Relaxed structures from a DFT study of these cases:
- the reaction Mo(C6H6)2 → Mo(C6H6)* + C6H6 on amorphous Al2O3 with 7.2 OH per nm²
- Mo(C6H6)2 adsorbed on amorphous Al2O3 with 7.2 OH per nm²

They can include metastable forms and reference structures, such as a clean host or a free molecule. Learned potentials proposed many of the starting structures, and made any amorphous part.

A slab (Al36C6H20MoO61), relaxed in r2SCAN+rVV10 with the first 52 atoms held:
124
Lattice="10.3634 0 0 -0.0736 10.699 0 0 0 32.5" pbc="T T F"
H 0.559 4.656 6
H 9.607 0.713 6.199
H 5.632 10.403 6.731
O 0.467 5.129 6.829
O 9.748 10.666 6.761
H 9.216 6.821 7.071
O 5.081 10.394 7.52
H 5.85 3.325 7.611
H 1.074 0.032 7.696
O 8.667 6.339 7.703
O 9.895 2.857 7.856
O 7.309 9.059 7.923
O 7.394 1.112 8.008
O 5.21 2.731 8.013
O 2.407 3.369 8.13
Al 9.449 4.684 8.081
Al 1.776 5.05 8.104
O 2.843 6.349 8.106
Al 8.641 10.293 8.097
O 1.708 0.529 8.281
Al 1.059 2.227 8.485
Al 5.694 1.061 8.626
O 7.882 4.029 8.639
O 9.609 8.793 8.656
Al 8.473 2.212 8.85
Al 5.698 9.097 8.78
Al 8.071 7.672 8.858
O 3.776 9.044 9.201
Al 3.864 3.176 9.336
O 0.419 4.942 9.326
O 9.387 0.712 9.424
Al 3.141 7.388 9.432
O 4.031 1.361 9.509
O 6.329 7.542 9.528
Al 2.936 10.63 9.5
O 5.972 10.427 9.972
Al 6.879 4.149 10.114
O 0.801 2.328 10.245
O 5.134 4.168 10.174
Al 10.305 8.272 10.16
O 1.593 7.613 10.329
O 9.011 7.104 10.36
O 7.605 2.534 10.503
O 2.728 4.054 10.619
Al 0.226 0.58 10.739
O 4.096 6.629 10.674
Al 0.954 4.024 10.781
O 1.936 10.629 10.955
O 7.274 5.504 11.122
Al 5.875 6.843 11.183
O 9.971 9.604 11.252
Al 4.009 4.947 11.604
Al 5.894 10.127 11.646
Al 8.889 5.934 11.722
O 10.052 4.541 11.949
Al 8.028 1.823 12.091
Al 1.998 7.27 12.072
O 9.738 1.299 12.217
O 6.369 8.448 12.195
O 4.391 10.55 12.504
O 6.878 0.58 12.58
O 2.473 5.643 12.564
O 5.23 5.98 12.612
O 0.284 7.428 12.657
Al 2.561 10.386 12.678
O 4.522 3.586 12.788
Al 10.106 9.131 12.898
O 2.769 8.521 13.05
O 7.696 3.106 13.249
O 2.299 1.444 13.313
O 8.613 5.928 13.529
O 0.914 10.221 13.508
Al 0.406 1.204 13.714
Al 3.529 2.546 13.78
Al 6.047 3.339 13.812
Al 9.606 4.353 13.829
Al 7.072 8.464 13.873
O 8.816 8.633 13.944
Al 5.363 0.222 14.052
Al 2.235 5.398 14.294
Al 5.147 6.136 14.313
O 0.129 2.864 14.372
Al 9.94 7.016 14.418
O 5.071 1.908 14.491
O 0.533 5.479 14.543
O 2.585 3.709 14.788
O 6.624 9.959 14.768
H 1.65 3.343 14.866
O 6.009 4.71 14.908
O 3.497 6.535 14.874
O 6.464 7.157 14.863
Al 2.861 8.325 14.919
O 3.889 9.989 14.909
O 9.526 0.741 15.019
O 1.015 8.011 15.137
O 8.634 4.164 15.468
Al 7.545 5.666 15.454
Al 9.203 2.434 15.67
Al 8.041 10.593 15.659
O 8.931 6.841 15.922
H 3.906 10.026 15.883
H 0.912 8.163 16.086
O 7.589 1.566 16.154
H 8.669 7.673 16.369
O 3.015 8.574 16.684
H 7.096 1.989 16.879
O 8.363 9.402 16.88
O 9.789 2.85 17.31
H 5.954 6.493 17.347
H 3.221 7.839 17.26
H 5.225 4.072 17.375
H 8.924 9.606 17.629
Mo 8.186 4.339 17.67
H 10.003 2.222 18
C 6.015 4.409 18.036
C 6.468 5.761 17.968
H 7.985 7.16 18.641
C 7.582 6.161 18.758
C 6.608 3.502 18.964
H 6.233 2.488 19.05
C 8.175 5.257 19.688
C 7.654 3.95 19.812
H 9.021 5.568 20.286
H 8.163 3.237 20.451

A slab (Al36C12H26MoO61), relaxed in r2SCAN+rVV10 with the first 52 atoms held:
136
Lattice="10.3634 0 0 -0.0736 10.699 0 0 0 32.5" pbc="T T F"
H 0.559 4.656 6
H 9.607 0.713 6.199
H 5.632 10.403 6.731
O 0.467 5.129 6.829
O 9.748 10.666 6.761
H 9.216 6.821 7.071
O 5.081 10.394 7.52
H 5.85 3.325 7.611
H 1.074 0.032 7.696
O 8.667 6.339 7.703
O 9.895 2.857 7.856
O 7.309 9.059 7.923
O 7.394 1.112 8.008
O 5.21 2.731 8.013
O 2.407 3.369 8.13
Al 9.449 4.684 8.081
Al 1.776 5.05 8.104
O 2.843 6.349 8.106
Al 8.641 10.293 8.097
O 1.708 0.529 8.281
Al 1.059 2.227 8.485
Al 5.694 1.061 8.626
O 7.882 4.029 8.639
O 9.609 8.793 8.656
Al 8.473 2.212 8.85
Al 5.698 9.097 8.78
Al 8.071 7.672 8.858
O 3.776 9.044 9.201
Al 3.864 3.176 9.336
O 0.419 4.942 9.326
O 9.387 0.712 9.424
Al 3.141 7.388 9.432
O 4.031 1.361 9.509
O 6.329 7.542 9.528
Al 2.936 10.63 9.5
O 5.972 10.427 9.972
Al 6.879 4.149 10.114
O 0.801 2.328 10.245
O 5.134 4.168 10.174
Al 10.305 8.272 10.16
O 1.593 7.613 10.329
O 9.011 7.104 10.36
O 7.605 2.534 10.503
O 2.728 4.054 10.619
Al 0.226 0.58 10.739
O 4.096 6.629 10.674
Al 0.954 4.024 10.781
O 1.936 10.629 10.955
O 7.274 5.504 11.122
Al 5.875 6.843 11.183
O 9.971 9.604 11.252
Al 4.009 4.947 11.604
Al 5.882 10.118 11.639
Al 8.892 5.932 11.7
O 10.05 4.538 11.953
Al 8.013 1.815 12.086
Al 1.989 7.27 12.087
O 9.741 1.322 12.227
O 6.373 8.45 12.191
O 4.384 10.534 12.495
O 6.881 0.555 12.57
O 2.467 5.645 12.557
O 5.238 5.966 12.617
O 0.265 7.425 12.664
Al 2.55 10.381 12.687
O 4.514 3.568 12.766
Al 10.093 9.125 12.898
O 2.73 8.532 13.073
O 7.635 3.112 13.189
O 2.304 1.42 13.306
O 8.609 5.928 13.506
O 0.876 10.221 13.542
Al 0.403 1.203 13.725
Al 3.489 2.58 13.812
Al 6.01 3.334 13.781
Al 9.669 4.357 13.809
Al 7.066 8.508 13.873
Al 5.356 0.229 14.033
O 8.817 8.621 13.967
Al 2.258 5.353 14.303
Al 5.127 6.141 14.323
O 0.285 2.905 14.385
O 5.066 1.907 14.49
O 0.538 5.504 14.524
Al 9.96 7.039 14.458
H 1.273 3.256 14.681
O 2.584 3.718 14.763
O 6.49 7.145 14.798
O 6.639 10.003 14.774
O 6.043 4.713 14.916
O 3.492 6.547 14.852
O 3.946 9.926 14.906
O 9.442 0.902 14.998
Al 2.86 8.309 14.967
Al 7.635 5.638 15.088
O 0.987 8.021 15.189
O 8.639 4.145 15.34
H 2.271 0.994 15.71
Al 8.038 10.645 15.68
Al 9.17 2.525 15.837
O 8.851 6.743 15.939
H 3.964 10.062 15.868
H 0.937 8.096 16.153
H 8.562 7.592 16.337
O 7.614 1.568 16.358
O 3.04 8.345 16.724
C 2.284 0.885 16.788
O 8.422 9.388 16.811
H 0.366 10.462 16.853
H 6.909 1.816 16.957
H 4.166 1.986 17.074
H 1.461 5.869 17.113
H 2.741 9.062 17.288
C 1.289 0.1 17.44
O 10.029 2.776 17.352
C 3.381 1.416 17.564
H 9.883 3.698 17.669
H 8.775 9.584 17.679
H 3.363 4.629 17.984
C 1.327 5.269 18.007
H 9.651 5.938 18.332
Mo 1.49 2.148 18.353
C 2.404 4.537 18.484
C 0.086 5.293 18.676
C 1.236 0.017 18.854
C 3.437 1.132 18.952
H 0.354 10.191 19.353
H 4.232 1.574 19.546
C 2.326 0.557 19.62
C 2.304 3.748 19.671
C 10.311 4.485 19.805
H 3.186 3.505 20.252
C 0.997 3.684 20.261
H 9.364 4.455 20.334
H 2.327 0.467 20.7
H 0.864 3.117 21.175
